Relaxed structures from a DFT study of an O vacancy holding one H in amorphous InGaZnO4 (cooled at 270 K/ps)

They can include metastable forms and reference structures, such as a clean host or a free molecule. Learned potentials proposed many of the starting structures, and made any amorphous part.

A periodic cell (24 Ga, 24 In, 96 O and 24 Zn atoms), relaxed in r2SCAN:
168
Lattice="12.8664 0 0 0 12.8664 0 0 0 12.8664" pbc="T T T"
In 7.398 0.447 0.09
Zn 2.418 5.604 0.098
O 3.852 6.942 0.149
O 7.913 4.175 0.24
O 6.694 7.081 0.599
Zn 9.696 10.832 0.638
O 9.783 6.791 0.69
Ga 3.284 8.717 0.839
Zn 3.72 12.254 0.761
O 5.074 0.783 0.859
O 11.826 4.414 0.856
Zn 10.726 0.771 1.019
O 4.057 10.433 1.19
Ga 0.344 3.265 1.315
Zn 8.193 8.216 1.255
O 8.118 11.729 1.26
O 12.553 1.469 1.439
In 3.656 2.437 1.414
In 0.198 10.113 1.394
O 2.204 4.093 1.487
O 2.349 0.773 1.615
O 5.052 4.433 1.706
Ga 10.722 5.624 1.785
O 1.678 8.734 1.815
O 7.499 1.476 2.011
Zn 8.183 3.231 1.953
Zn 5.386 6.455 2.041
O 11.025 10.006 2.074
O 9.365 4.643 2.541
O 4.232 8.041 2.503
Zn 5.732 0.799 2.729
O 10.294 0.266 2.841
Zn 8.31 12.644 2.874
O 0.449 11.531 3.043
O 11.326 6.854 3.062
O 8.352 8.637 3.139
In 4.737 10.162 3.142
In 0.897 0.794 3.163
O 0.676 3.238 3.342
Ga 2.066 4.53 3.332
O 1.349 6.175 3.29
Zn 11.379 11.599 3.29
O 4.439 2.155 3.391
O 6.798 6.393 3.495
In 10.373 8.734 3.627
Zn 5.285 3.981 3.723
In 2.4 7.977 3.704
O 5.624 11.977 3.655
O 7.213 3.644 3.885
Ga 8.217 5.239 3.851
Ga 12.675 6.58 4.279
O 3.52 4.6 4.415
Ga 7.062 8.022 4.354
O 3.038 9.924 4.476
O 8.198 0.314 4.704
In 10.255 1.194 4.744
O 5.72 9.191 4.712
Zn 1.58 11.144 4.669
O 2.226 0.246 4.766
O 12.387 1.128 4.755
O 0.513 8.219 4.812
O 10.642 10.677 4.792
O 10.645 3.194 4.851
Ga 12.526 3.21 5.01
Zn 3.755 1.494 5.128
Zn 7.299 2.117 5.072
O 9.399 5.638 5.2
O 12.605 5.132 5.43
O 10.633 8.223 5.643
O 3.234 7.316 5.712
In 6.226 12.074 5.67
O 5.715 1.243 5.804
O 5.609 5.182 5.982
Ga 3.809 5.55 6.025
Zn 9.29 11.587 6.02
O 7.617 7.523 6.073
O 1.018 2.748 6.216
O 7.639 10.718 6.235
O 0.316 11.342 6.246
Ga 9.638 4.088 6.297
In 4.182 9.264 6.274
Ga 11.482 9.847 6.291
In 0.895 0.627 6.414
O 8.378 2.744 6.574
Ga 9.566 7.04 6.62
Zn 1.333 8.01 6.575
O 10.03 0.445 6.696
Ga 6.911 5.94 6.94
O 4.636 11.295 6.867
O 3.441 1.993 6.979
Ga 12.413 5.216 7.308
O 11.098 3.801 7.407
O 3.016 4.823 7.534
O 8.584 5.338 7.499
O 10.419 10.786 7.497
In 7.512 9.234 7.617
O 12.66 9.187 7.557
O 2.428 9.408 7.564
Ga 2.157 3.16 7.693
O 0.73 6.63 7.749
Ga 8.837 1.431 7.799
In 5.38 1.774 7.848
O 10.987 6.393 7.839
O 5.535 8.628 7.775
Ga 1.02 10.668 7.903
O 2.026 12.355 8.081
O 7.305 0.522 8.163
O 12.574 1.117 8.191
O 9.07 8.009 8.227
Zn 11.152 12.583 8.154
O 0.521 4.097 8.546
Ga 3.812 11.794 8.459
O 6.36 6.111 8.717
Ga 11.775 2.798 8.805
In 12.065 7.796 9.029
O 10.039 1.779 9.138
O 4.832 0.262 9.206
In 2.027 5.79 9.159
Ga 5.324 7.545 9.213
O 5.533 3.16 9.294
Zn 9.754 10.285 9.26
In 9.355 6.047 9.404
Zn 1.223 0.679 9.485
O 2.318 2.295 9.511
O 3.589 7.143 9.471
O 7.795 10.3 9.497
Zn 6.958 12.127 9.597
In 2.579 8.931 9.719
Ga 6.499 4.568 9.774
O 0.911 10.523 9.816
O 3.725 10.635 9.888
O 10.669 11.959 9.949
O 8.292 4.373 10.224
O 0.961 7.593 10.192
O 11.01 9.195 10.241
O 11.647 3.129 10.644
O 11.24 6.301 10.648
O 5.841 8.271 10.835
O 0.015 0.329 10.943
In 10.834 0.961 10.957
O 8.577 7.161 11.02
Zn 7.677 9.005 11.018
Ga 2.366 3.104 11.144
O 1.964 4.889 11.05
In 4.903 0.974 11.214
In 12.169 10.962 11.182
O 5.686 5.318 11.323
Zn 2.437 11.1 11.35
O 6.433 12.346 11.399
Zn 8.54 3.014 11.557
In 12.474 4.81 11.601
O 3.028 0.047 11.823
O 6.681 2.153 11.79
In 10.457 7.968 11.907
Ga 0.865 7.963 12.025
O 2.429 9.033 11.996
O 3.933 2.806 12.134
Ga 5.444 6.995 12.075
O 1.031 2.74 12.415
O 9.454 1.508 12.451
Zn 8.229 5.954 12.524
O 12.293 9.024 12.52
O 8.863 9.302 12.623
In 5.848 3.808 12.741
O 0.949 11.338 12.738
In 1.032 0.592 12.751
O 0.627 6.341 12.799
O 11.03 12.024 12.753

A periodic cell (24 Ga, 24 In, 96 O and 24 Zn atoms), relaxed in r2SCAN:
168
Lattice="12.8664 0 0 0 12.8664 0 0 0 12.8664" pbc="T T T"
Zn 2.372 5.674 0.113
O 3.824 6.998 0.146
In 7.493 0.352 0.162
O 7.798 4.076 0.269
O 6.688 7.005 0.541
O 9.76 6.73 0.602
Zn 9.731 10.78 0.672
O 5.147 0.88 0.75
Ga 3.289 8.769 0.821
Zn 3.734 12.319 0.767
O 11.798 4.438 0.859
Zn 10.747 0.738 1.037
Zn 8.191 8.144 1.156
O 4.078 10.489 1.162
Ga 0.31 3.295 1.332
O 8.132 11.646 1.325
In 0.2 10.126 1.402
O 12.547 1.479 1.46
In 3.59 2.515 1.453
O 2.153 4.164 1.496
O 2.371 0.793 1.627
O 4.987 4.481 1.756
Ga 10.69 5.651 1.791
O 1.705 8.784 1.818
O 7.531 1.456 1.994
Zn 8.149 3.257 2.01
Zn 5.405 6.505 2.042
O 11.044 10.032 2.088
O 9.302 4.71 2.544
O 4.255 8.095 2.495
Zn 5.733 0.864 2.682
O 10.296 0.271 2.857
Zn 8.326 12.593 2.916
O 11.314 6.902 3.031
O 8.349 8.7 2.992
In 4.74 10.192 3.119
O 0.456 11.553 3.058
In 0.898 0.812 3.18
O 0.675 3.25 3.344
Ga 2.015 4.598 3.35
O 1.309 6.241 3.295
Zn 11.39 11.609 3.328
O 4.436 2.18 3.378
O 6.784 6.475 3.51
In 10.319 8.755 3.63
O 5.628 12.027 3.575
In 2.418 8.006 3.702
Zn 5.251 4.03 3.769
O 7.183 3.675 3.877
Ga 8.171 5.301 3.887
Ga 12.631 6.683 4.31
Ga 7.114 8.134 4.302
O 3.475 4.63 4.433
O 3.07 9.957 4.478
O 8.212 0.324 4.704
O 5.776 9.323 4.715
Zn 1.597 11.153 4.676
O 2.23 0.271 4.778
O 12.384 1.136 4.773
In 10.25 1.231 4.759
O 10.667 3.23 4.783
O 0.575 8.292 4.817
O 10.606 10.67 4.798
Zn 7.292 2.107 5.023
Ga 12.532 3.244 5.016
Zn 3.749 1.517 5.133
O 9.414 5.672 5.187
O 12.623 5.176 5.408
O 10.844 8.161 5.587
In 6.182 12.052 5.6
O 3.258 7.346 5.71
O 5.709 1.232 5.75
O 5.621 5.217 5.94
O 7.973 7.941 5.874
Ga 3.819 5.583 6.035
Zn 9.301 11.595 6.044
O 1.048 2.764 6.2
O 0.328 11.341 6.247
Ga 9.677 4.123 6.255
In 4.211 9.287 6.283
Ga 11.549 9.841 6.263
In 0.881 0.642 6.419
O 8.441 2.735 6.465
Ga 9.55 7.11 6.536
O 7.609 10.929 6.461
Zn 1.364 8.038 6.589
O 10.043 0.465 6.715
O 4.613 11.344 6.869
O 3.485 2.055 6.991
O 11.154 3.767 7.329
Ga 6.732 5.045 7.338
Ga 12.411 5.238 7.284
O 8.568 5.243 7.486
In 7.519 9.205 7.546
O 10.473 10.776 7.473
O 3.051 4.853 7.565
O 12.698 9.203 7.577
O 2.46 9.437 7.581
Ga 2.162 3.199 7.686
O 0.73 6.643 7.733
Ga 8.854 1.49 7.782
In 5.43 1.749 7.803
O 10.96 6.381 7.791
O 5.554 8.596 7.758
Ga 1.04 10.683 7.925
O 2.022 12.399 8.081
Zn 11.175 12.569 8.135
O 7.315 0.631 8.214
O 12.569 1.139 8.2
O 9.112 8.033 8.219
O 6.195 3.562 8.383
O 0.532 4.117 8.53
Ga 3.817 11.864 8.466
Ga 11.775 2.833 8.802
O 6.496 6.054 8.908
In 12.054 7.786 9
O 10.012 1.875 9.15
O 4.788 0.381 9.231
In 2.019 5.832 9.168
Ga 5.392 7.468 9.177
Zn 9.76 10.256 9.21
In 9.263 6.124 9.332
O 3.625 7.145 9.441
Zn 1.22 0.722 9.49
O 2.344 2.338 9.535
O 7.806 10.314 9.486
Zn 7.095 12.142 9.56
In 2.671 8.956 9.721
O 0.935 10.577 9.837
O 3.747 10.71 9.896
O 10.644 11.986 9.922
Ga 6.535 4.381 10.016
O 0.992 7.649 10.156
O 11.037 9.222 10.216
O 8.363 4.529 10.465
O 11.677 3.145 10.649
O 11.244 6.343 10.601
O 5.817 8.29 10.808
O 0.003 0.358 10.946
In 10.816 0.982 10.933
O 8.576 7.221 10.993
Zn 7.668 9.005 10.982
O 6.4 2.681 11.126
O 1.907 4.928 11.064
Ga 2.294 3.144 11.173
In 12.149 10.984 11.165
In 4.873 1.028 11.258
O 5.504 5.313 11.319
Zn 2.396 11.136 11.332
O 6.574 12.627 11.338
Zn 8.496 2.979 11.573
In 12.428 4.87 11.604
O 3.023 0.066 11.839
In 10.452 7.98 11.867
Ga 5.407 7.016 12.042
Ga 0.854 8.019 11.98
O 2.427 9.087 11.98
O 3.849 2.841 12.188
O 9.363 1.474 12.419
Zn 8.247 5.845 12.396
O 1 2.746 12.451
O 12.282 9.068 12.508
O 8.875 9.317 12.592
O 10.976 12.056 12.724
In 1.02 0.611 12.763
In 5.739 3.871 12.785
O 0.588 6.412 12.786
O 0.918 11.373 12.75

A periodic cell (24 Ga, 1 H, 24 In, 95 O and 24 Zn atoms, charge +1), relaxed in r2SCAN:
168
Lattice="12.8664 0 0 0 12.8664 0 0 0 12.8664" pbc="T T T"
In 7.534 0.323 0.086
Zn 2.369 5.69 0.117
O 3.821 7.017 0.146
O 7.794 4.103 0.251
O 6.684 7.023 0.53
O 9.763 6.748 0.606
O 5.185 0.828 0.663
Zn 9.715 10.771 0.686
Zn 3.717 12.326 0.741
Ga 3.29 8.787 0.836
O 11.79 4.442 0.855
Zn 10.741 0.744 1.042
Zn 8.183 8.158 1.152
O 4.08 10.515 1.183
Ga 0.301 3.307 1.337
O 8.099 11.645 1.335
In 3.567 2.531 1.401
In 0.188 10.128 1.397
O 12.533 1.49 1.466
O 2.133 4.168 1.493
O 2.368 0.801 1.635
O 4.959 4.517 1.721
Ga 10.687 5.659 1.79
O 1.703 8.806 1.831
O 7.584 1.467 1.908
Zn 8.154 3.283 1.985
Zn 5.391 6.533 2.03
O 11.033 10.028 2.089
Zn 5.83 0.864 2.543
O 9.287 4.732 2.538
O 4.249 8.123 2.505
O 10.287 0.291 2.889
Zn 8.347 12.64 2.89
O 11.328 6.891 3.039
O 8.358 8.719 2.986
O 0.427 11.566 3.054
In 0.868 0.821 3.175
O 4.511 2.172 3.242
In 4.686 10.255 3.15
O 1.312 6.235 3.297
Zn 11.363 11.602 3.322
O 0.695 3.229 3.364
Ga 2.019 4.591 3.355
O 6.766 6.51 3.502
In 10.327 8.731 3.626
Zn 5.222 4.033 3.72
In 2.422 7.995 3.705
O 5.279 12.236 3.732
O 7.154 3.697 3.837
Ga 8.144 5.327 3.871
Ga 12.642 6.67 4.32
Ga 7.109 8.172 4.285
O 3.485 4.638 4.425
O 3.047 9.951 4.503
Zn 3.961 0.897 4.63
O 8.074 0.368 4.667
O 5.796 9.406 4.689
Zn 1.53 11.092 4.658
O 2.207 0.211 4.767
O 12.381 1.16 4.801
In 10.212 1.269 4.774
O 10.695 3.249 4.758
O 0.58 8.284 4.832
O 10.633 10.638 4.799
Zn 7.193 2.163 5.015
Ga 12.567 3.226 5.047
O 9.402 5.676 5.166
O 12.673 5.152 5.422
O 10.849 8.136 5.588
O 3.271 7.354 5.721
In 6.262 12.129 5.671
O 5.559 1.3 5.771
O 5.621 5.214 5.946
O 7.957 7.931 5.861
Ga 3.823 5.585 6.032
Zn 9.353 11.526 6.044
O 1.156 2.703 6.23
Ga 9.685 4.128 6.221
In 4.224 9.319 6.28
Ga 11.575 9.801 6.264
O 0.322 11.327 6.25
In 0.848 0.604 6.418
O 8.457 2.716 6.395
O 7.648 10.899 6.425
Ga 9.541 7.098 6.526
Zn 1.399 8.032 6.601
O 10.004 0.427 6.679
O 4.646 11.385 6.875
H 3.538 2.257 7.316
O 11.17 3.745 7.286
Ga 6.751 5.071 7.325
Ga 12.411 5.244 7.289
O 8.588 5.234 7.471
In 7.525 9.189 7.536
O 10.513 10.756 7.48
O 3.049 4.845 7.571
O 12.728 9.187 7.581
O 2.485 9.461 7.593
Ga 8.816 1.477 7.735
O 0.742 6.639 7.74
O 5.554 8.612 7.749
In 5.383 1.807 7.815
Ga 2.102 3.235 7.768
O 10.967 6.372 7.792
Ga 1.048 10.681 7.928
O 7.253 0.598 8.087
O 2.035 12.431 8.053
Zn 11.146 12.565 8.138
O 12.536 1.129 8.195
O 9.122 8.024 8.204
O 6.241 3.569 8.367
O 0.506 4.122 8.541
Ga 3.824 11.868 8.468
Ga 11.734 2.824 8.787
O 6.513 6.069 8.895
In 12.067 7.781 9.004
O 9.969 1.854 9.107
O 4.718 0.449 9.212
In 2.034 5.866 9.183
Ga 5.405 7.479 9.168
Zn 9.769 10.231 9.203
In 9.277 6.125 9.329
O 3.64 7.163 9.442
Zn 1.183 0.693 9.491
O 2.294 2.328 9.532
O 7.816 10.305 9.455
Zn 7.136 12.133 9.489
In 2.697 8.977 9.736
O 0.935 10.623 9.832
O 3.755 10.741 9.909
O 10.613 11.987 9.929
Ga 6.547 4.401 10.008
O 1.012 7.677 10.156
O 11.05 9.222 10.215
O 8.372 4.537 10.449
O 11.636 3.141 10.63
O 11.255 6.346 10.598
O 5.82 8.308 10.798
In 10.796 0.992 10.915
O 12.841 0.361 10.953
O 8.586 7.231 10.984
Zn 7.67 9.012 10.976
O 6.395 2.702 11.112
O 1.9 4.928 11.056
Ga 2.277 3.144 11.171
In 12.132 10.994 11.169
O 6.615 12.647 11.246
In 4.886 1.026 11.252
O 5.499 5.336 11.296
Zn 2.377 11.155 11.333
Zn 8.496 2.999 11.571
In 12.42 4.864 11.599
O 3.003 0.09 11.828
In 10.455 7.986 11.868
Ga 5.402 7.036 12.034
Ga 0.86 8.031 11.983
O 2.43 9.112 11.99
O 3.845 2.846 12.166
O 9.367 1.485 12.402
O 0.982 2.752 12.448
Zn 8.246 5.872 12.395
O 12.283 9.076 12.505
O 8.869 9.327 12.583
O 10.952 12.056 12.747
In 1.003 0.619 12.764
In 5.736 3.9 12.766
O 0.586 6.419 12.776
O 0.903 11.386 12.753

A periodic cell (24 Ga, 1 H, 24 In, 95 O and 24 Zn atoms, charge +1), relaxed in HSE06:
168
Lattice="12.8664 0 0 0 12.8664 0 0 0 12.8664" pbc="T T T"
In 7.587 0.309 0.079
Zn 2.372 5.687 0.107
O 3.819 7.027 0.139
O 7.779 4.091 0.247
O 6.684 7.021 0.526
O 9.772 6.729 0.595
O 5.145 0.845 0.664
Zn 9.73 10.743 0.707
Zn 3.714 12.312 0.741
Ga 3.278 8.784 0.838
O 11.812 4.447 0.851
Zn 10.779 0.711 1.045
Zn 8.196 8.136 1.159
O 4.08 10.502 1.196
Ga 0.316 3.3 1.324
O 8.125 11.651 1.336
In 3.568 2.499 1.373
In 0.19 10.131 1.39
O 12.553 1.489 1.459
O 2.149 4.144 1.485
O 2.36 0.793 1.632
O 4.965 4.51 1.703
Ga 10.684 5.644 1.787
O 1.697 8.816 1.836
O 7.578 1.45 1.886
Zn 8.132 3.28 1.981
Zn 5.398 6.536 2.03
O 11.057 10.004 2.115
Zn 5.82 0.847 2.522
O 9.29 4.717 2.541
O 4.229 8.113 2.507
O 10.318 0.285 2.901
Zn 8.377 12.661 2.887
O 11.324 6.865 3.047
O 8.379 8.692 2.999
O 0.436 11.569 3.047
In 0.873 0.815 3.169
O 4.503 2.16 3.221
In 4.67 10.237 3.156
Ga 2.043 4.574 3.339
O 1.339 6.217 3.281
Zn 11.379 11.579 3.344
O 0.704 3.232 3.358
O 6.775 6.504 3.5
In 10.339 8.713 3.638
Zn 5.218 4.01 3.688
In 2.416 7.991 3.703
O 5.286 12.217 3.725
O 7.154 3.679 3.837
Ga 8.14 5.31 3.869
Ga 12.668 6.63 4.288
Ga 7.111 8.164 4.288
O 3.495 4.63 4.421
O 3.041 9.94 4.505
Zn 3.97 0.904 4.629
O 8.097 0.37 4.67
O 5.787 9.392 4.675
Zn 1.538 11.109 4.662
O 2.21 0.223 4.759
O 12.402 1.163 4.794
In 10.244 1.262 4.776
O 10.71 3.232 4.796
O 0.575 8.239 4.819
O 10.618 10.64 4.815
Zn 7.211 2.151 5.039
Ga 12.587 3.224 5.042
O 9.377 5.664 5.177
O 12.676 5.144 5.424
O 10.799 8.152 5.603
O 3.272 7.353 5.712
In 6.237 12.108 5.655
O 5.571 1.276 5.788
O 7.929 7.933 5.874
O 5.622 5.23 5.961
Ga 3.828 5.585 6.023
Zn 9.327 11.553 6.047
O 1.162 2.695 6.237
Ga 9.684 4.133 6.235
In 4.218 9.307 6.28
Ga 11.512 9.795 6.291
O 0.334 11.355 6.258
In 0.859 0.607 6.415
O 8.445 2.743 6.426
O 7.624 10.913 6.437
Ga 9.505 7.094 6.539
Zn 1.381 8.035 6.591
O 9.997 0.45 6.679
O 4.635 11.37 6.871
H 3.566 2.263 7.326
O 11.151 3.785 7.319
Ga 6.744 5.079 7.337
Ga 12.398 5.266 7.289
O 8.579 5.269 7.482
In 7.515 9.201 7.539
O 10.483 10.78 7.491
O 3.037 4.857 7.561
O 12.706 9.203 7.57
O 2.468 9.457 7.583
Ga 8.823 1.5 7.747
O 0.732 6.652 7.749
In 5.399 1.804 7.83
Ga 2.099 3.249 7.765
O 10.962 6.401 7.805
O 5.551 8.623 7.753
Ga 1.045 10.688 7.917
O 7.272 0.63 8.136
O 2.041 12.435 8.053
Zn 11.135 12.59 8.141
O 12.542 1.142 8.187
O 9.092 8.03 8.207
O 6.236 3.574 8.372
O 0.504 4.135 8.522
Ga 3.823 11.87 8.465
Ga 11.756 2.843 8.784
O 6.478 6.069 8.899
In 12.065 7.799 9.005
O 9.997 1.859 9.106
O 4.728 0.443 9.22
In 2.031 5.875 9.172
Ga 5.39 7.49 9.168
Zn 9.769 10.254 9.223
In 9.279 6.139 9.331
O 3.623 7.18 9.43
Zn 1.179 0.702 9.482
O 2.284 2.341 9.519
O 7.816 10.312 9.465
Zn 7.137 12.142 9.513
In 2.675 8.981 9.722
O 0.918 10.633 9.822
O 3.737 10.729 9.891
O 10.63 12.006 9.942
Ga 6.541 4.411 10.007
O 1.002 7.691 10.149
O 11.049 9.225 10.22
O 8.364 4.553 10.45
O 11.665 3.158 10.626
O 11.257 6.358 10.604
O 5.819 8.299 10.798
In 10.82 1.017 10.901
O 12.844 0.374 10.962
O 1.891 4.926 11.033
O 8.597 7.233 10.981
Zn 7.668 9.007 10.979
O 6.386 2.708 11.111
Ga 2.275 3.148 11.158
In 12.131 11.003 11.173
In 4.89 1.023 11.263
O 5.501 5.34 11.302
Zn 2.369 11.147 11.323
O 6.618 12.664 11.274
Zn 8.467 2.994 11.563
In 12.415 4.884 11.596
O 3.01 0.075 11.826
In 10.454 7.985 11.865
Ga 5.401 7.037 12.037
Ga 0.852 8.039 11.974
O 2.42 9.111 11.988
O 3.845 2.846 12.148
O 9.382 1.478 12.373
O 1.008 2.735 12.448
Zn 8.247 5.863 12.384
O 12.278 9.076 12.506
O 8.879 9.309 12.593
In 1.019 0.613 12.758
In 5.727 3.902 12.754
O 0.598 6.42 12.753
O 0.894 11.388 12.751
O 10.961 12.027 12.76

A periodic cell (24 Ga, 24 In, 96 O and 24 Zn atoms), relaxed in HSE06:
168
Lattice="12.8664 0 0 0 12.8664 0 0 0 12.8664" pbc="T T T"
Zn 2.374 5.672 0.1
O 3.823 7.007 0.14
In 7.537 0.339 0.152
O 7.784 4.064 0.262
O 6.687 7.003 0.537
O 9.768 6.713 0.593
Zn 9.746 10.754 0.689
O 5.12 0.886 0.751
Ga 3.277 8.767 0.825
Zn 3.732 12.308 0.767
O 11.817 4.442 0.856
Zn 10.783 0.706 1.037
Zn 8.204 8.122 1.162
O 4.075 10.478 1.176
Ga 0.323 3.29 1.322
O 8.158 11.652 1.323
In 3.593 2.493 1.436
In 0.203 10.131 1.395
O 12.567 1.479 1.454
O 2.167 4.144 1.491
O 2.365 0.791 1.626
O 4.991 4.471 1.736
Ga 10.687 5.638 1.789
O 1.698 8.795 1.824
O 7.525 1.441 1.966
Zn 8.13 3.255 2.005
Zn 5.409 6.508 2.041
O 11.067 10.009 2.113
O 9.303 4.698 2.546
O 4.235 8.086 2.497
Zn 5.727 0.84 2.667
O 10.33 0.266 2.864
Zn 8.361 12.621 2.906
O 11.312 6.878 3.039
O 8.37 8.671 3.006
In 4.723 10.177 3.126
O 0.465 11.557 3.052
In 0.902 0.807 3.175
O 0.685 3.255 3.342
Ga 2.035 4.585 3.336
O 1.333 6.228 3.284
O 4.435 2.166 3.364
Zn 11.405 11.588 3.35
O 6.792 6.468 3.507
In 10.332 8.737 3.64
O 5.618 12.008 3.582
Zn 5.248 4.006 3.736
In 2.411 8.007 3.702
O 7.183 3.66 3.875
Ga 8.167 5.286 3.885
Ga 12.654 6.647 4.283
Ga 7.115 8.124 4.305
O 3.486 4.626 4.427
O 3.064 9.949 4.482
O 8.248 0.348 4.695
O 5.762 9.302 4.702
Zn 1.604 11.169 4.682
O 2.228 0.286 4.776
O 12.399 1.139 4.764
In 10.276 1.229 4.76
O 10.684 3.218 4.816
O 0.567 8.253 4.807
O 10.598 10.666 4.813
Ga 12.552 3.244 5.015
Zn 3.756 1.52 5.139
Zn 7.305 2.1 5.05
O 9.389 5.658 5.197
O 12.63 5.17 5.413
O 10.794 8.169 5.601
In 6.146 12.033 5.599
O 3.258 7.347 5.702
O 5.721 1.209 5.769
O 7.945 7.937 5.887
O 5.623 5.236 5.956
Ga 3.825 5.586 6.025
Zn 9.278 11.618 6.042
O 1.051 2.751 6.21
Ga 9.68 4.128 6.267
In 4.204 9.272 6.284
Ga 11.485 9.826 6.289
O 0.341 11.373 6.259
In 0.88 0.642 6.416
O 8.437 2.758 6.491
O 7.586 10.934 6.451
Ga 9.514 7.101 6.55
Zn 1.347 8.042 6.583
O 10.037 0.482 6.714
O 4.598 11.326 6.871
O 3.514 2.083 6.993
Ga 6.728 5.056 7.349
Ga 12.402 5.256 7.287
O 11.142 3.801 7.357
O 8.563 5.275 7.496
In 7.511 9.218 7.544
O 10.439 10.793 7.481
O 3.037 4.869 7.551
O 12.677 9.22 7.567
O 2.444 9.434 7.574
Ga 2.173 3.206 7.681
O 0.719 6.656 7.744
Ga 8.861 1.507 7.791
In 5.441 1.751 7.814
O 10.955 6.405 7.805
O 5.552 8.608 7.761
Ga 1.039 10.692 7.915
O 2.029 12.405 8.086
Zn 11.162 12.589 8.137
O 7.328 0.656 8.246
O 12.572 1.149 8.196
O 9.083 8.037 8.22
O 6.196 3.565 8.384
O 0.535 4.13 8.513
Ga 3.815 11.864 8.468
Ga 11.798 2.849 8.798
O 6.462 6.053 8.913
In 12.054 7.802 9.001
O 10.035 1.878 9.148
O 4.791 0.38 9.235
In 2.017 5.838 9.156
Ga 5.377 7.478 9.175
Zn 9.761 10.273 9.228
In 9.267 6.137 9.335
O 3.608 7.163 9.428
Zn 1.215 0.731 9.484
O 2.335 2.351 9.526
O 7.806 10.322 9.49
Zn 7.097 12.151 9.575
In 2.648 8.96 9.71
O 0.92 10.586 9.828
O 3.73 10.698 9.883
O 10.662 12 9.933
Ga 6.531 4.39 10.014
O 0.982 7.663 10.15
O 11.036 9.223 10.221
O 8.356 4.543 10.463
O 11.701 3.161 10.643
O 11.246 6.353 10.608
O 5.817 8.281 10.808
In 10.837 1.001 10.919
O 0.006 0.372 10.958
O 1.904 4.927 11.044
O 8.586 7.223 10.99
Zn 7.667 9 10.982
O 6.39 2.688 11.122
Ga 2.293 3.148 11.163
In 12.15 10.992 11.168
In 4.875 1.024 11.267
O 5.507 5.316 11.325
Zn 2.389 11.127 11.327
O 6.577 12.647 11.355
Zn 8.474 2.974 11.564
In 12.422 4.885 11.601
O 3.031 0.053 11.838
In 10.45 7.978 11.864
Ga 5.407 7.016 12.045
Ga 0.844 8.026 11.973
O 2.417 9.085 11.981
O 3.85 2.837 12.177
O 9.378 1.465 12.389
Zn 8.248 5.837 12.386
O 1.022 2.734 12.452
O 12.277 9.068 12.508
O 8.885 9.3 12.6
O 10.986 12.027 12.733
In 1.036 0.61 12.759
In 5.732 3.87 12.771
O 0.596 6.412 12.762
O 0.912 11.378 12.751
